Relaxed point defects in Cu10Hg3Zn2Sn5S20 (C2)

Each is one defect in a periodic cell, named by the atoms that it adds and removes. Nearby atoms may have rearranged, and its site needn't be the most stable one. Unless it was free, the lattice is the bulk crystal's, which may come from another functional.

One interstitial Mg atom (Cu30Hg9MgS60Sn15Zn6, charge +2), relaxed in r2SCAN:
121
Lattice="6.1089 -8.263 -0.001 6.1089 8.263 -0.001 -0.2059 0 24.6154" pbc="T T T"
Hg 6.105 -5.512 0.006
Hg 6.094 -0.361 -0.001
Hg 6.098 6.027 0.004
S 4.085 -4.01 0.582
S 10.066 -1.216 0.651
S 4.16 1.545 0.664
Cu 2.408 0.056 1.247
Cu 8.455 -2.72 1.291
Cu 8.567 2.834 1.297
S 6.802 -6.893 2.032
S 6.677 4.123 1.988
S 6.777 -1.389 2.126
Sn 4.784 -2.768 2.58
Sn 10.908 0.078 2.587
Sn 4.7 2.794 2.782
S 2.845 -1.36 2.986
S 8.925 1.409 3.02
S 8.873 -4.083 3.069
Cu 7.204 -5.458 3.798
Cu 7.251 0.086 3.837
Cu 7.265 5.613 3.793
S 5.549 6.969 4.445
S 5.531 -4.064 4.484
S 5.554 1.424 4.557
Hg 3.455 -0.044 5.143
Hg 9.611 -2.691 5.175
Hg 9.585 2.776 5.154
S 1.486 1.488 5.626
S 7.578 4.262 5.613
S 7.583 -1.249 5.656
Cu 5.994 -2.764 6.331
Cu 12.102 -0.01 6.318
Cu 6.004 2.761 6.371
S 10.363 1.299 7.035
S 4.251 4.065 7.047
S 4.254 -1.461 7.054
Sn 2.257 -2.764 7.589
Sn 8.373 0.004 7.609
Sn 2.265 2.743 7.584
S 6.465 -4.101 8.12
S 6.458 6.921 8.115
S 6.464 1.418 8.151
Cu 4.755 -5.511 8.762
Cu 4.75 0.002 8.768
Cu 4.752 5.515 8.772
S 9.062 -1.47 9.417
S 2.953 1.286 9.408
S 9.062 4.034 9.405
Zn 7.173 -2.78 9.948
Zn 1.064 -0.023 9.942
Zn 7.177 2.735 9.977
S 5.304 -6.961 10.457
S 5.303 -1.454 10.457
S 5.305 4.062 10.463
Cu 3.552 -2.796 11.124
Cu 9.664 -0.038 11.134
Cu 3.551 2.721 11.123
S 7.921 -4.137 11.708
S 1.813 -1.382 11.7
S 7.925 1.367 11.72
Sn 6.004 -5.531 12.305
Sn 6.003 -0.025 12.304
Sn 6.004 5.496 12.307
S 4.087 -4.139 12.909
S 10.196 -1.383 12.919
S 4.084 1.364 12.896
Cu 8.462 -2.791 13.499
Cu 2.348 -0.034 13.49
Cu 8.462 2.725 13.5
S 6.701 -6.957 14.159
S 6.701 -1.451 14.156
S 6.701 4.065 14.154
Zn 4.83 2.736 14.643
Zn 4.834 -2.777 14.671
Zn 10.943 -0.02 14.68
S 2.94 -1.473 15.2
S 9.049 1.282 15.21
S 2.941 4.03 15.212
Cu 7.254 -5.514 15.86
Cu 7.256 -0.002 15.852
Cu 7.256 5.51 15.852
S 5.539 -4.098 16.495
S 5.542 1.423 16.468
S 5.547 6.923 16.502
Sn 9.747 -2.764 17.021
Sn 3.629 0.01 16.998
Sn 9.736 2.748 17.025
S 7.748 -1.468 17.557
S 1.64 1.298 17.579
S 7.75 4.062 17.57
Cu 6.011 -2.762 18.292
Cu -0.098 -0.001 18.301
Cu 6.003 2.764 18.26
S 4.413 -1.246 18.953
S 10.511 1.492 18.985
S 4.42 4.267 19.003
Hg 2.392 -2.69 19.448
Hg 8.557 -0.053 19.469
Hg 2.419 2.778 19.466
S 6.463 -4.07 20.129
S 6.448 1.411 20.059
S 6.448 6.969 20.168
Cu 4.793 -5.464 20.822
Cu 4.749 0.079 20.781
Cu 4.735 5.62 20.824
S 3.118 -4.084 21.546
S 9.146 -1.356 21.63
S 3.07 1.409 21.594
Sn 7.287 2.791 21.827
Sn 7.208 -2.765 22.029
Sn 1.082 0.081 22.025
S 5.209 -1.397 22.483
S 5.192 -6.891 22.587
S 5.315 4.127 22.616
Cu 3.536 -2.72 23.332
Cu 3.434 2.866 23.297
Cu 9.599 0.055 23.377
S 7.823 1.534 23.943
S 7.904 -3.999 24.031
S 1.923 -1.212 23.969
Mg 5.891 2.854 24.61

One interstitial Mg atom (Cu30Hg9MgS60Sn15Zn6), loosely relaxed in r2SCAN:
121
Lattice="6.1089 -8.263 -0.001 6.1089 8.263 -0.001 -0.2059 0 24.6154" pbc="T T T"
Hg 6.128 0.004 0.023
S 4.093 -4.054 0.59
S 10.199 -1.316 0.561
S 4.09 1.455 0.601
Cu 8.538 -2.74 1.247
Cu 2.424 0.017 1.249
Cu 8.538 2.771 1.227
S 6.82 -6.925 2.019
S 6.827 -1.423 2.027
S 6.823 4.08 2.006
Sn 4.854 -2.764 2.513
Sn 10.963 -0.027 2.477
Sn 4.851 2.747 2.521
S 8.988 1.316 2.942
S 8.987 -4.169 2.987
S 2.876 -1.419 2.982
Cu 7.29 5.503 3.746
Cu 7.277 -5.483 3.75
Cu 7.284 0.022 3.755
S 5.615 -4.062 4.44
S 5.609 1.425 4.434
S 5.603 6.919 4.39
Hg 9.677 -2.782 5.031
Hg 3.573 -0.03 5.013
Hg 9.741 2.652 4.97
S 7.704 4.125 5.536
S 7.672 -1.288 5.603
S 1.552 1.451 5.597
Cu 12.123 -0.007 6.208
Cu 6.051 -2.756 6.292
Cu 6.064 2.715 6.292
S 4.316 -1.446 7.017
S 10.419 1.294 7.003
S 4.293 3.998 6.994
Sn 2.405 -2.897 7.459
Sn 8.452 -0.037 7.545
Sn 2.298 2.72 7.534
S 6.518 6.712 7.851
S 6.523 -4.107 8.09
S 6.549 1.401 8.122
Cu 4.76 5.462 8.695
Cu 4.867 -5.56 8.784
Cu 4.833 -0.017 8.758
S 3.082 -4.221 9.423
S 9.131 -1.48 9.391
S 2.987 1.245 9.402
Zn 1.071 -0.297 9.583
Zn 7.3 -2.847 9.937
Zn 7.296 2.728 9.927
S 5.512 -7.176 10.28
S 5.393 -1.472 10.45
S 5.452 4.105 10.425
Cu 3.586 -2.716 11.128
Cu 9.785 -0.017 11.113
Cu 3.736 2.814 11.127
S 1.765 -1.26 11.646
S 7.941 -4.203 11.693
S 8 1.38 11.721
Mg 1.461 1.524 11.689
Sn 5.195 -5.09 12.203
Sn 6.068 -0.037 12.305
Sn 6.001 5.525 12.342
S 10.182 -1.378 12.919
S 4.11 1.369 12.903
S 3.505 -3.574 13.249
Cu 8.437 -2.824 13.48
Cu 8.41 2.767 13.528
Cu 2.373 0.005 13.653
S 6.651 -6.866 14.06
S 6.714 -1.435 14.186
S 6.561 4.077 14.22
Zn 10.988 0.032 14.648
Zn 4.72 2.761 14.754
Zn 4.787 -2.599 14.883
S 8.972 -4.193 15.243
S 9.047 1.313 15.214
S 2.875 -1.338 15.409
Cu 7.195 -5.508 15.824
Cu 7.26 0.029 15.89
Cu 7.189 5.539 15.912
S 5.513 -4.067 16.542
S 5.509 1.434 16.521
S 5.492 6.975 16.516
Sn 9.704 -2.729 17.069
Sn 9.702 2.776 17.061
Sn 3.556 0.122 17.198
S 7.721 -1.419 17.609
S 7.725 4.088 17.607
S 1.564 1.422 17.653
Cu 5.982 -8.22 18.333
Cu 5.987 -2.716 18.344
Cu 5.995 2.773 18.332
S 4.367 -1.239 19.047
S 10.456 1.512 19.009
S 4.374 4.256 19.002
Hg 2.359 -2.733 19.587
Hg 8.46 0.019 19.592
Hg 2.344 2.825 19.643
S 6.392 -4.018 20.197
S 6.411 1.463 20.176
S 6.413 6.979 20.168
Cu 4.743 -5.456 20.868
Cu 4.757 0.056 20.897
Cu 4.759 5.556 20.861
S 3.031 -4.133 21.629
S 9.144 -1.393 21.615
S 3.035 1.374 21.637
Sn 7.165 -2.722 22.108
Sn 1.062 0.018 22.086
Sn 7.171 2.773 22.083
S 5.195 -6.91 22.584
S 5.196 -1.389 22.618
S 5.193 4.102 22.582
Cu 3.488 -2.716 23.377
Cu 9.599 0.03 23.355
Cu 3.495 2.788 23.386
S 7.925 -4.044 24.018
S 1.813 -1.284 24.014
S 7.929 1.464 24
Hg 5.913 -5.52 24.608
Hg 5.922 5.489 24.603

One interstitial Mg atom (Cu30Hg9MgS60Sn15Zn6, charge +1, atomic moments summing to 0.8 μB), relaxed in r2SCAN:
121
Lattice="6.1089 -8.263 -0.001 6.1089 8.263 -0.001 -0.2059 0 24.6154" pbc="T T T"
S 4.05 -3.998 0.605
S 10.068 -1.2 0.677
S 4.175 1.545 0.676
Cu 8.461 -2.696 1.304
Cu 2.395 0.085 1.257
Cu 8.568 2.824 1.341
S 6.782 -6.873 2.028
S 6.656 4.124 1.993
S 6.762 -1.388 2.17
Sn 4.765 -2.754 2.58
Sn 10.902 0.091 2.588
Sn 4.703 2.803 2.738
S 2.82 -1.351 2.987
S 8.869 -4.09 3.07
S 8.929 1.421 3.085
Cu 7.182 -5.444 3.789
Cu 7.223 0.12 3.847
Cu 7.246 5.617 3.779
S 5.535 6.97 4.448
S 5.511 -4.056 4.49
S 5.51 1.445 4.554
Hg 9.591 -2.684 5.147
Hg 3.431 -0.043 5.126
Hg 9.576 2.783 5.182
S 1.461 1.494 5.619
S 7.562 4.268 5.61
S 7.565 -1.242 5.659
Cu 5.981 -2.757 6.331
Cu 12.089 -0.007 6.314
Cu 5.989 2.768 6.374
S 4.23 -1.461 7.046
S 4.227 4.069 7.038
S 10.352 1.289 7.055
Sn 2.237 -2.767 7.577
Sn 8.357 0.001 7.607
Sn 2.244 2.746 7.562
S 6.452 -4.098 8.123
S 6.451 1.42 8.148
S 6.444 6.923 8.114
Cu 4.739 -5.504 8.768
Cu 4.731 0.005 8.757
Cu 4.732 5.518 8.761
S 9.052 -1.468 9.42
S 2.939 1.291 9.39
S 9.051 4.038 9.401
Zn 1.058 -0.02 9.933
Zn 7.169 -2.782 9.951
Zn 7.169 2.737 9.972
S 5.299 -1.454 10.446
S 5.3 -6.96 10.458
S 5.299 4.067 10.452
Cu 3.554 -2.799 11.125
Cu 9.664 -0.041 11.14
Cu 3.548 2.722 11.107
S 7.918 -4.144 11.702
S 1.809 -1.384 11.687
S 7.92 1.366 11.711
Sn 6.006 -5.541 12.312
Sn 6.003 -0.036 12.303
Sn 6.006 5.489 12.303
S 4.093 -4.145 12.905
S 10.202 -1.391 12.917
S 4.084 1.361 12.873
Cu 8.465 -2.8 13.498
Cu 2.353 -0.035 13.479
Cu 8.467 2.72 13.5
S 6.706 4.063 14.146
S 6.711 -6.961 14.162
S 6.704 -1.46 14.151
Zn 4.83 2.732 14.629
Zn 4.837 -2.786 14.684
Zn 10.948 -0.024 14.687
S 2.953 -1.469 15.187
S 9.065 1.284 15.21
S 2.957 4.028 15.209
Cu 7.282 5.51 15.849
Cu 7.28 -5.52 15.872
Cu 7.284 -0.012 15.852
S 5.547 1.403 16.414
S 5.56 -4.107 16.493
S 5.569 6.92 16.495
Sn 9.767 -2.768 17.033
Sn 3.653 -0.012 17.015
Sn 9.754 2.742 17.049
S 7.775 -1.481 17.552
S 1.67 1.289 17.589
S 7.765 4.058 17.557
Cu 6.012 2.756 18.207
Cu 6.039 -2.763 18.3
Cu -0.064 -0.017 18.309
S 4.395 -1.292 18.949
S 10.538 1.473 18.988
S 4.465 4.267 18.999
Hg 2.406 -2.781 19.53
Hg 8.516 -0.003 19.496
Hg 2.479 2.767 19.48
S 6.389 1.324 19.907
S 6.516 -4.083 20.127
S 6.474 6.963 20.177
Cu 4.823 -5.468 20.818
Cu 4.75 0.062 20.785
Cu 4.754 5.618 20.831
S 3.236 -4.044 21.572
S 9.154 -1.346 21.621
S 3.1 1.423 21.623
Sn 7.313 2.756 21.764
Sn 7.209 -2.752 22.032
Sn 1.105 0.09 22.036
S 5.225 -1.377 22.512
S 5.191 -6.904 22.586
S 5.219 4.184 22.67
Cu 3.395 2.89 23.337
Cu 3.511 -2.693 23.361
Cu 9.575 0.062 23.369
S 1.905 -1.191 23.995
S 7.854 -3.983 24.059
S 7.878 1.507 24.089
Hg 5.827 5.994 24.464
Hg 5.854 -5.498 24.598
Hg 6.075 -0.345 24.594
Mg 5.924 2.848 24.564

One interstitial P atom (Cu30Hg9PS60Sn15Zn6, charge -3), loosely relaxed in r2SCAN:
121
Lattice="6.1089 -8.263 -0.001 6.1089 8.263 -0.001 -0.2059 0 24.6154" pbc="T T T"
Hg 5.861 -0.04 0.11
Hg 6.273 5.44 0.103
Hg 6.07 -5.368 0.228
S 4.029 -3.977 0.342
S 10.321 -1.355 0.499
S 4.068 1.582 0.557
Cu 8.564 -2.677 1.071
Cu 2.488 0.058 1.131
Cu 8.595 2.703 1.106
S 6.951 -1.306 1.834
S 6.817 -7.011 1.99
S 6.885 3.995 2.004
Sn 10.932 -0.082 2.493
Sn 4.616 2.994 2.641
Sn 3.911 -3.557 2.834
S 2.731 -1.342 2.903
S 9.077 1.365 2.927
S 8.233 -3.971 2.967
Cu 7.298 0.18 3.521
P 6.378 -2.991 3.631
Cu 7.148 5.543 3.731
Cu 7.366 -5.982 3.909
S 5.71 1.502 4.42
S 5.452 6.905 4.487
Hg 3.936 -0.207 4.78
Hg 9.495 -2.79 5.003
S 7.162 -1.565 5.09
Hg 9.738 2.814 5.105
S 6.075 -4.478 5.176
S 1.77 1.09 5.75
S 7.563 4.272 5.653
Cu 12.066 -0.016 6.342
Cu 6.004 2.747 6.33
Cu 6.034 -2.739 6.772
S 4.216 4.076 6.987
S 4.257 -1.427 7.095
S 10.381 1.351 7.087
Sn 8.339 -0.158 7.317
Sn 2.254 2.703 7.511
Sn 2.257 -2.733 7.557
S 6.503 1.441 8.153
S 6.435 6.905 8.177
S 6.567 -4.135 8.442
Cu 4.669 5.499 8.73
Cu 4.731 -5.5 8.802
Cu 4.785 0.056 8.761
S 2.972 1.322 9.437
S 9.06 4.084 9.434
S 9.124 -1.367 9.479
Zn 1.101 0.016 9.909
Zn 7.196 2.735 9.899
Zn 7.348 -2.671 10.055
S 5.327 -6.935 10.508
S 5.353 -1.419 10.489
S 5.31 4.072 10.456
Cu 3.577 -2.737 11.117
Cu 3.55 2.757 11.13
Cu 9.668 0.049 11.166
S 1.818 -1.347 11.717
S 7.977 -4.095 11.836
S 7.925 1.432 11.75
Sn 6.04 -5.486 12.311
Sn 6.019 0.022 12.311
Sn 5.995 5.523 12.273
S 4.114 -4.094 12.919
S 4.101 1.409 12.936
S 10.221 -1.329 12.956
Cu 2.348 0.015 13.491
Cu 8.481 2.785 13.516
Cu 8.489 -2.703 13.575
S 6.716 -6.907 14.187
S 6.7 -1.392 14.194
S 6.701 4.115 14.152
Zn 4.836 -2.732 14.682
Zn 10.971 0.028 14.701
Zn 4.844 2.787 14.685
S 2.949 -1.426 15.198
S 9.075 1.332 15.218
S 2.965 4.086 15.254
Cu 7.264 5.562 15.848
Cu 7.274 -5.456 15.886
Cu 7.285 0.055 15.891
S 5.547 -4.052 16.492
S 5.554 1.46 16.49
S 5.557 6.963 16.509
Sn 3.637 0.04 17.03
Sn 9.757 -2.713 17.08
Sn 9.75 2.786 17.061
S 7.778 4.115 17.549
S 7.79 -1.389 17.599
S 1.675 1.358 17.585
Cu 6.044 -2.695 18.292
Cu -0.064 0.064 18.302
Cu 6.049 2.82 18.288
S 4.404 -1.235 18.942
S 10.522 1.513 18.978
S 4.43 4.275 18.99
Hg 2.369 -2.694 19.575
Hg 2.389 2.82 19.6
Hg 8.506 0.034 19.65
S 6.455 -4.015 20.114
S 6.476 1.505 20.106
S 6.454 7.018 20.132
Cu 4.804 0.104 20.774
Cu 4.828 -5.46 20.853
Cu 4.836 5.567 20.86
S 3.07 -4.151 21.507
S 9.211 -1.402 21.597
S 3.088 1.391 21.56
Sn 7.187 -2.708 22.069
Sn 1.074 0.092 22.061
Sn 7.224 2.758 22.087
S 5.236 -1.339 22.465
S 5.253 -6.838 22.608
S 5.284 4.133 22.562
Cu 3.51 -2.624 23.174
Cu 9.684 0.052 23.349
Cu 3.558 2.836 23.315
S 7.943 -4.065 23.924
S 1.855 -1.255 23.909
S 7.887 1.355 23.917

One interstitial P atom (Cu30Hg9PS60Sn15Zn6, charge -1), loosely relaxed in r2SCAN:
121
Lattice="6.1089 -8.263 -0.001 6.1089 8.263 -0.001 -0.2059 0 24.6154" pbc="T T T"
Hg 6.12 -0.03 0.003
Hg 6.238 -5.708 0.051
S 10.198 -1.357 0.404
S 4.193 -4.189 0.512
S 4.06 1.348 0.554
Cu 8.743 2.512 1.105
Cu 8.58 -2.803 1.168
Cu 2.412 -0.103 1.256
S 6.909 3.739 1.695
S 6.875 -1.47 1.975
S 6.841 -7.034 2.108
Sn 4.924 -2.852 2.425
Sn 10.995 -0.243 2.443
Sn 4.813 2.708 2.449
S 8.984 -4.207 2.916
S 2.927 -1.607 2.906
S 9.042 1.186 2.932
Cu 7.557 4.957 3.497
Cu 7.23 0.002 3.72
Cu 7.323 -5.472 3.783
P 5.614 6.16 3.903
S 5.627 -4.071 4.422
S 5.525 1.405 4.387
Hg 9.792 2.617 4.897
Hg 3.427 0.022 4.959
Hg 9.616 -2.416 5.065
S 6.771 7.23 5.227
S 7.678 3.951 5.543
S 7.494 -1.247 5.663
S 1.579 1.725 5.802
Cu 5.874 -2.753 6.311
Cu 5.894 2.732 6.267
Cu 6.029 -7.905 6.775
S 4.14 -1.411 6.983
S 10.264 1.436 7.116
S 4.297 4.196 7.055
Sn 2.025 -2.623 7.299
Sn 8.305 0.053 7.58
Sn 2.331 2.957 7.691
S 6.371 1.435 8.122
S 6.416 -4.001 8.176
S 6.407 7.031 8.407
Cu 4.644 0.019 8.712
Cu 4.642 -5.34 8.816
Cu 4.687 5.595 8.824
S 8.914 4.213 9.273
S 8.985 -1.389 9.44
S 2.94 1.381 9.469
Zn 7.14 2.836 9.872
Zn 7.088 -2.668 9.967
Zn 1.081 0.107 10.092
S 5.248 -6.854 10.485
S 5.2 -1.381 10.464
S 5.248 4.113 10.5
Cu 3.428 -2.747 11.059
Cu 9.608 0.055 11.138
Cu 3.504 2.804 11.183
S 7.847 -4.065 11.721
S 7.847 1.456 11.68
S 1.778 -1.318 11.818
Sn 5.933 -5.452 12.335
Sn 5.944 0.043 12.285
Sn 5.962 5.54 12.324
S 4.009 -4.059 12.889
S 10.151 -1.322 12.913
S 4.038 1.424 12.946
Cu 8.42 -2.728 13.503
Cu 8.41 2.77 13.488
Cu 2.315 0.041 13.579
S 6.643 -1.398 14.134
S 6.642 -6.894 14.18
S 6.655 4.104 14.177
Zn 4.777 -2.726 14.669
Zn 10.897 0.018 14.689
Zn 4.793 2.779 14.698
S 2.895 -1.441 15.246
S 9 1.317 15.195
S 2.895 4.073 15.2
Cu 7.233 -5.474 15.895
Cu 7.222 0.018 15.852
Cu 7.221 5.526 15.894
S 5.489 -4.07 16.475
S 5.499 1.424 16.486
S 5.492 6.942 16.493
Sn 9.699 -2.755 17.043
Sn 9.704 2.754 17.04
Sn 3.599 0.004 17.074
S 7.72 -1.442 17.549
S 1.619 1.322 17.589
S 7.732 4.067 17.587
Cu 5.998 -2.752 18.289
Cu -0.107 0.001 18.308
Cu 6.003 2.75 18.292
S 4.368 4.204 18.947
S 4.38 -1.286 18.987
S 10.478 1.469 18.963
Hg 8.462 -0.01 19.544
Hg 2.385 -2.782 19.587
Hg 2.366 2.734 19.605
S 6.419 -4.084 20.114
S 6.422 1.423 20.117
S 6.43 6.917 20.121
Cu 4.784 -5.511 20.833
Cu 4.801 5.467 20.816
Cu 4.791 -0.008 20.853
S 9.161 -1.492 21.492
S 3.062 -4.203 21.592
S 3.06 1.298 21.588
Sn 7.187 2.714 22.041
Sn 7.18 -2.803 22.051
Sn 1.095 -0.069 22.056
S 5.258 -6.958 22.538
S 5.213 4.028 22.534
S 5.223 -1.459 22.565
Cu 9.657 -0.051 23.187
Cu 3.521 2.711 23.349
Cu 3.533 -2.8 23.36
S 7.972 1.31 23.862
S 7.943 -4.121 23.95
S 1.842 -1.374 23.977
Hg 5.906 5.446 24.611

One interstitial P atom (Cu30Hg9PS60Sn15Zn6, charge +1), loosely relaxed in r2SCAN:
121
Lattice="6.1089 -8.263 -0.001 6.1089 8.263 -0.001 -0.2059 0 24.6154" pbc="T T T"
S 10.084 -1.332 0.351
S 4.108 -4.105 0.533
S 4.074 1.437 0.568
Cu 8.498 -2.771 1.167
Cu 2.396 0.008 1.217
Cu 8.547 2.741 1.166
S 6.811 4.054 1.898
S 6.776 -6.971 2.032
S 6.819 -1.431 1.987
Sn 10.846 -0.047 2.246
Sn 4.89 -2.828 2.447
Sn 4.784 2.757 2.481
S 8.893 -4.197 2.929
S 2.954 -1.443 2.913
S 8.926 1.311 2.911
Cu 7.247 5.471 3.591
Cu 7.197 0.032 3.71
Cu 7.205 -5.488 3.751
P 5.195 6.454 3.944
S 5.565 -4.063 4.448
S 5.588 1.489 4.418
Hg 9.683 2.664 4.931
S 6.731 7.269 4.933
Hg 3.597 0.016 4.99
Hg 9.411 -2.92 5.2
S 7.563 -1.246 5.6
S 7.668 4.127 5.591
S 1.632 1.651 5.718
Cu 5.968 -2.74 6.313
Cu 6.016 2.74 6.318
Cu 6.198 -7.965 6.749
S 4.221 -1.423 7.004
S 10.346 1.339 7.026
S 4.316 4.071 7.113
Sn 2.253 -2.775 7.516
Sn 8.382 -0.029 7.573
Sn 2.323 2.82 7.722
S 6.477 -4.043 8.143
S 6.478 1.398 8.117
S 6.504 6.915 8.29
Cu 4.748 -0.001 8.743
Cu 4.774 -5.477 8.751
Cu 4.761 5.536 8.831
S 9.068 -1.45 9.429
S 9.071 4.066 9.376
S 2.993 1.29 9.478
Zn 7.2 2.745 9.929
Zn 7.171 -2.745 9.985
Zn 1.108 0.008 10.064
S 5.32 -6.929 10.467
S 5.296 -1.431 10.46
S 5.329 4.058 10.49
Cu 3.549 -2.79 11.118
Cu 9.68 -0.008 11.142
Cu 3.576 2.748 11.178
S 7.921 -4.125 11.72
S 7.922 1.388 11.701
S 1.836 -1.385 11.776
Sn 6.002 -5.513 12.337
Sn 6.005 -0.007 12.315
Sn 6.014 5.49 12.344
S 4.083 -4.125 12.911
S 10.203 -1.374 12.911
S 4.091 1.372 12.934
Cu 8.468 -2.77 13.509
Cu 8.461 2.734 13.503
Cu 2.362 -0.014 13.552
S 6.695 -6.95 14.173
S 6.693 -1.447 14.151
S 6.699 4.056 14.182
Zn 4.818 -2.764 14.696
Zn 10.932 -0.016 14.698
Zn 4.825 2.733 14.703
S 2.928 -1.476 15.239
S 9.035 1.281 15.205
S 2.93 4.033 15.207
Cu 7.253 -5.512 15.887
Cu 7.242 -0.003 15.859
Cu 7.245 5.503 15.893
S 5.52 -4.107 16.49
S 5.522 1.399 16.5
S 5.517 6.912 16.501
Sn 9.707 -2.765 17.041
Sn 9.711 2.747 17.039
Sn 3.605 -0.006 17.062
S 7.715 -1.469 17.556
S 1.62 1.296 17.595
S 7.729 4.046 17.594
Cu 5.987 -2.767 18.296
Cu -0.12 -0.007 18.307
Cu 5.988 2.746 18.299
S 4.373 -1.293 18.984
S 10.471 1.466 18.97
S 4.361 4.212 18.964
Hg 2.352 -2.745 19.549
Hg 8.432 0.027 19.487
Hg 2.346 2.758 19.566
S 6.387 -4.089 20.131
S 6.382 1.425 20.139
S 6.391 6.926 20.143
Cu 4.72 -5.489 20.822
Cu 4.727 0.005 20.837
Cu 4.72 5.514 20.815
S 9.093 -1.425 21.498
S 3.016 -4.165 21.589
S 3.018 1.329 21.591
Sn 7.14 -2.769 22.028
Sn 1.04 -0.014 22.039
Sn 7.139 2.763 22.019
S 5.171 -6.94 22.537
S 5.151 4.066 22.538
S 5.17 -1.438 22.562
Cu 9.504 0.05 23.183
Cu 3.46 -2.756 23.34
Cu 3.458 2.742 23.336
S 7.873 1.453 23.946
S 7.894 -4.082 23.954
S 1.804 -1.304 23.988
Hg 5.863 5.54 24.483
Hg 5.936 -5.602 24.564
Hg 5.885 -0.038 24.563

One interstitial P atom (Cu30Hg9PS60Sn15Zn6, charge -2, atomic moments summing to 0.8 μB), loosely relaxed in r2SCAN:
121
Lattice="6.1089 -8.263 -0.001 6.1089 8.263 -0.001 -0.2059 0 24.6154" pbc="T T T"
Hg 5.952 0.032 0.046
Hg 6.262 5.442 0.062
Hg 6.06 -5.39 0.179
S 4.031 -3.961 0.338
S 10.307 -1.344 0.497
S 4.079 1.561 0.59
Cu 8.558 -2.668 1.064
Cu 2.462 0.068 1.138
Cu 8.577 2.748 1.097
S 6.936 -1.318 1.821
S 6.783 -7.003 2.001
S 6.866 4.029 2.008
Sn 10.896 -0.068 2.488
Sn 4.645 2.968 2.641
Sn 3.917 -3.535 2.808
S 2.751 -1.325 2.913
S 9.021 1.393 2.919
S 8.264 -4.004 2.962
Cu 7.252 0.14 3.482
P 6.387 -3.039 3.624
Cu 7.162 5.575 3.74
Cu 7.354 -5.99 3.922
S 5.73 1.509 4.44
S 5.446 6.929 4.478
Hg 3.93 -0.215 4.84
Hg 9.513 -2.794 4.987
S 7.137 -1.591 5.07
Hg 9.692 2.812 5.122
S 6.038 -4.503 5.167
S 7.571 4.289 5.65
S 1.777 1.096 5.759
Cu 12.066 -0.009 6.349
Cu 6 2.765 6.347
Cu 6.013 -2.771 6.76
S 4.214 4.096 6.979
S 4.267 -1.429 7.113
S 10.374 1.348 7.082
Sn 8.333 -0.164 7.323
Sn 2.274 2.693 7.535
Sn 2.259 -2.73 7.576
S 6.508 1.447 8.152
S 6.44 6.911 8.173
S 6.583 -4.145 8.431
Cu 4.679 5.503 8.741
Cu 4.742 -5.504 8.8
Cu 4.805 0.053 8.782
S 2.987 1.314 9.447
S 9.072 4.082 9.431
S 9.123 -1.362 9.468
Zn 1.1 0.018 9.922
Zn 7.201 2.74 9.907
Zn 7.35 -2.672 10.06
S 5.331 -6.934 10.508
S 5.361 -1.424 10.496
S 5.314 4.076 10.455
Cu 3.583 -2.741 11.125
Cu 3.56 2.756 11.14
Cu 9.671 0.047 11.165
S 1.824 -1.349 11.716
S 7.93 1.433 11.747
S 7.982 -4.097 11.831
Sn 6.043 -5.484 12.317
Sn 6.025 0.024 12.317
Sn 5.999 5.525 12.278
S 4.117 -4.096 12.925
S 4.106 1.407 12.94
S 10.223 -1.329 12.953
Cu 2.358 0.008 13.496
Cu 8.485 2.78 13.518
Cu 8.496 -2.708 13.575
S 6.722 -6.91 14.186
S 6.709 -1.393 14.194
S 6.706 4.113 14.151
Zn 4.846 -2.731 14.686
Zn 10.975 0.029 14.701
Zn 4.848 2.788 14.689
S 2.955 -1.43 15.205
S 9.075 1.328 15.22
S 2.966 4.083 15.257
Cu 7.266 5.559 15.848
Cu 7.277 -5.461 15.888
Cu 7.286 0.052 15.892
S 5.551 -4.056 16.498
S 5.556 1.456 16.494
S 5.558 6.96 16.51
Sn 3.64 0.039 17.033
Sn 9.758 -2.715 17.078
Sn 9.751 2.786 17.057
S 7.786 -1.396 17.6
S 1.674 1.353 17.592
S 7.773 4.109 17.552
Cu 6.042 -2.699 18.295
Cu -0.067 0.058 18.302
Cu 6.046 2.815 18.288
S 4.407 -1.234 18.951
S 10.521 1.512 18.978
S 4.429 4.273 18.993
Hg 2.371 -2.688 19.546
Hg 8.511 0.032 19.624
Hg 2.398 2.814 19.588
S 6.456 -4.021 20.122
S 6.471 1.495 20.108
S 6.449 7.011 20.138
Cu 4.82 -5.456 20.844
Cu 4.8 0.1 20.786
Cu 4.827 5.566 20.861
S 3.066 -4.14 21.503
S 9.202 -1.4 21.595
S 3.083 1.389 21.572
Sn 7.19 -2.714 22.063
Sn 1.07 0.089 22.053
Sn 7.219 2.774 22.059
S 5.243 -1.34 22.486
S 5.244 -6.842 22.6
S 5.266 4.123 22.566
Cu 3.498 -2.612 23.163
Cu 9.675 0.05 23.336
Cu 3.552 2.813 23.337
S 7.936 -4.075 23.927
S 1.845 -1.246 23.92
S 7.91 1.394 23.908
